Relaxed surfaces of Mn6Ni16As7 (Fm-3m)

Miller indices refer to the conventional cell with roughly a = 11.4 Å. A slab's termination, or an adsorbate's site, needn't be the most stable one. Unless it was free, the lattice is the bulk crystal's, which may come from another functional.

A (111) slab with O added as an adsorbate (As14Mn12Ni32O, net moment 50 μB), relaxed in RPBE with the first 29 atoms held:
59
Lattice="8.1018 0 0 -4.0509 7.0164 0 0 0 26.2203" pbc="T T F"
Ni -1.983 3.533 6.305
Ni 1.982 3.533 6.308
Ni 0 6.967 6.305
As 0 4.677 6.439
As 2.031 1.173 6.58
As 6.072 1.172 6.577
As 4.051 4.671 6.58
Ni -4.049 7.015 6.792
Ni 4.051 2.338 6.874
Ni -0.001 2.472 7.474
Ni -1.908 5.779 7.476
Ni 1.909 5.781 7.474
Mn 4.052 0.579 8.813
Mn 2.528 3.218 8.814
Mn 5.575 3.218 8.813
Ni 1.415 0.816 8.872
Ni 6.69 0.815 8.868
Ni 0.002 4.677 8.908
Ni 4.051 5.383 8.872
As 0 2.339 9.976
As -2.025 5.847 9.976
As 2.025 5.847 9.976
Ni 0 0 10.948
Ni -1.387 3.877 11.063
Ni 1.387 3.877 11.063
Ni 0 6.28 11.063
Mn 2.533 1.462 11.215
Mn 5.569 1.462 11.215
Mn 4.051 4.091 11.215
Ni 0.023 2.183 12.483
Ni -2.146 5.916 12.503
Ni 2.172 5.905 12.483
Ni -0.006 4.681 13.212
As 4.063 0.002 13.329
Ni 4.062 2.332 13.267
As 2.037 3.501 13.271
As 6.081 3.497 13.329
As -4.029 7.004 13.267
Ni 6.202 1.097 14.062
Ni 1.949 1.055 14.183
Ni 4.112 4.801 14.183
Mn -0.024 2.901 15.158
Mn 1.526 5.587 15.158
Mn -1.546 5.57 15.293
Ni 8.077 0.014 15.548
Ni 2.676 3.133 15.475
Ni 4.179 0.747 15.591
Ni 5.493 3.024 15.591
As 1.945 1.301 16.757
As 3.896 4.681 16.757
Ni -0.376 1.72 17.287
Ni 2.374 6.482 17.287
Ni 3.948 2.398 17.497
Mn 1.257 3.952 17.499
Ni -2.733 6.256 17.491
Mn -1.652 3.894 17.751
Mn -0.148 6.5 17.751
As 5.729 1.37 18.455
O -0.129 4.752 18.548
